Relaxed structures: Ge/Si0.25Ge0.6875Sn0.0625 on Si0.5Ge0.5(110)

Each layer is strained to the substrate's lattice, and an alloy is one quasirandom cell.

Bulk Si0.25Ge0.6875Sn0.0625, strained in its (110) plane (22 Ge, 8 Si and 2 Sn atoms), relaxed in r2SCAN+rVV10:
32
Lattice="7.8362 0 0 0 11.082 0 0 0 8.0692" pbc="T T T"
Ge 0 0.038 0.998
Si 3.92 0.014 1.027
Ge 1.955 4.129 1.009
Ge 5.883 4.08 0.988
Ge 3.935 5.524 1.02
Ge 7.821 5.533 1.024
Ge 5.856 9.691 1.033
Ge 1.983 9.788 1.097
Ge 5.872 2.69 2.94
Ge 3.911 1.331 3.017
Ge 0.006 1.355 3.045
Ge 3.929 6.962 3.023
Ge 7.825 6.968 3.019
Si 5.877 8.342 3.034
Ge 1.958 8.39 3.046
Ge 1.963 2.79 3.058
Si 3.917 0.014 5.025
Si 1.96 4.151 5.042
Ge 0.086 5.585 5.027
Ge 3.833 5.578 5.029
Ge 5.88 9.711 5.018
Si 1.954 9.827 4.955
Si 7.835 0.035 5.051
Sn 5.878 4.078 5.062
Si 7.833 1.345 7.044
Ge 1.937 2.767 7.028
Sn 1.964 8.398 7.043
Ge 3.92 1.318 7.07
Si 5.897 2.648 7.146
Ge 3.977 6.864 7.066
Ge 7.777 6.874 7.069
Ge 5.872 8.329 7.053

A superlattice of the two layers (108 Ge, 16 Si and 4 Sn atoms), relaxed in r2SCAN:
128
Lattice="7.8362 0 0 0 11.082 0 0 0 32.2765" pbc="T T T"
Ge 3.93 0.036 1.02
Ge 7.827 0.061 0.988
Ge 1.956 4.114 0.965
Ge 5.884 4.054 1.018
Ge 3.94 5.495 0.986
Ge 7.817 5.506 0.993
Ge 5.885 9.689 0.976
Ge 1.953 9.777 1.165
Ge 3.935 1.389 3.041
Ge 7.821 1.388 3.031
Ge 1.959 2.778 3.011
Ge 3.93 6.891 2.998
Ge 7.826 6.89 3.009
Ge 5.88 8.321 3
Ge 5.879 2.799 3.088
Ge 1.958 8.291 3.066
Ge 1.961 4.144 5.034
Ge 3.916 5.563 5.045
Ge 5.877 9.673 5.035
Ge 0.005 11.077 5.033
Ge 3.915 11.08 5.043
Ge 5.877 4.165 5.081
Ge 0.004 5.559 5.052
Ge 1.961 9.661 5.073
Ge 0.002 1.364 7.055
Ge 3.918 1.363 7.066
Ge 1.96 2.778 7.057
Ge 5.878 2.773 7.072
Ge 0.003 6.916 7.074
Ge 3.917 6.916 7.07
Ge 1.96 8.323 7.094
Ge 5.878 8.322 7.066
Ge 0.001 0.012 9.084
Ge 3.919 0.011 9.096
Ge 1.96 4.138 9.085
Ge 5.878 4.137 9.084
Ge 0 5.548 9.089
Ge 3.92 5.548 9.085
Ge 1.959 9.688 9.098
Ge 5.878 9.683 9.09
Ge 0.001 1.37 11.106
Ge 3.918 1.373 11.117
Ge 1.958 2.782 11.112
Ge 5.879 2.776 11.094
Ge 0.002 6.909 11.111
Ge 3.917 6.913 11.105
Ge 1.958 8.323 11.106
Ge 5.879 8.322 11.116
Ge 0.001 0.019 13.135
Ge 3.918 0.019 13.144
Ge 1.961 4.135 13.141
Ge 5.876 4.138 13.101
Ge 3.92 5.545 13.119
Ge 7.835 5.545 13.132
Ge 1.96 9.69 13.115
Ge 5.877 9.69 13.138
Ge 5.871 2.795 15.119
Ge 3.924 6.906 15.135
Ge 7.83 6.918 15.144
Ge 1.964 8.306 15.107
Ge 3.926 1.358 15.189
Ge 7.829 1.384 15.159
Ge 1.966 2.78 15.174
Ge 5.872 8.332 15.163
Ge 5.876 4.173 17.117
Ge 1.989 9.695 17.088
Ge 1.959 4.161 17.19
Ge 0.004 5.581 17.178
Ge 3.913 5.584 17.181
Ge 5.849 9.687 17.202
Ge 0.012 11.068 17.156
Si 3.908 11.071 17.153
Ge 5.87 2.675 19.007
Ge 3.894 1.319 19.14
Ge 1.96 8.419 19.146
Ge 0.018 1.343 19.175
Ge 1.962 2.794 19.21
Ge 3.919 6.986 19.19
Ge 7.833 6.993 19.175
Si 5.874 8.346 19.197
Si 1.953 9.852 21.061
Si 3.92 0.027 21.161
Si 7.83 0.051 21.195
Sn 5.879 4.052 21.156
Si 1.957 4.15 21.189
Ge 0.08 5.577 21.156
Ge 3.836 5.566 21.166
Ge 5.879 9.724 21.164
Sn 1.963 8.399 23.143
Ge 3.92 1.327 23.201
Si 7.831 1.352 23.184
Ge 1.935 2.77 23.168
Ge 3.978 6.861 23.194
Ge 7.774 6.872 23.194
Ge 5.87 8.33 23.185
Si 5.897 2.656 23.271
Ge 0 0.037 25.198
Si 3.918 0.014 25.216
Ge 1.954 4.133 25.209
Ge 5.882 4.086 25.187
Ge 3.933 5.528 25.221
Ge 7.821 5.538 25.22
Ge 5.853 9.693 25.228
Ge 1.983 9.781 25.283
Ge 5.87 2.699 27.149
Ge 3.911 1.332 27.203
Ge 0.005 1.357 27.241
Ge 3.931 6.962 27.222
Ge 7.822 6.973 27.211
Si 5.875 8.344 27.221
Ge 1.959 8.388 27.244
Ge 1.963 2.79 27.25
Si 3.917 0.009 29.202
Si 7.835 0.03 29.239
Si 1.957 4.159 29.222
Ge 0.087 5.591 29.215
Ge 3.83 5.585 29.231
Ge 5.88 9.709 29.2
Si 1.955 9.822 29.16
Sn 5.879 4.083 29.287
Si 0.003 1.337 31.225
Ge 3.914 1.335 31.219
Ge 1.93 2.769 31.192
Ge 5.879 8.319 31.224
Ge 3.97 6.875 31.267
Ge 7.787 6.872 31.261
Sn 1.96 8.424 31.279
Si 5.903 2.634 31.368
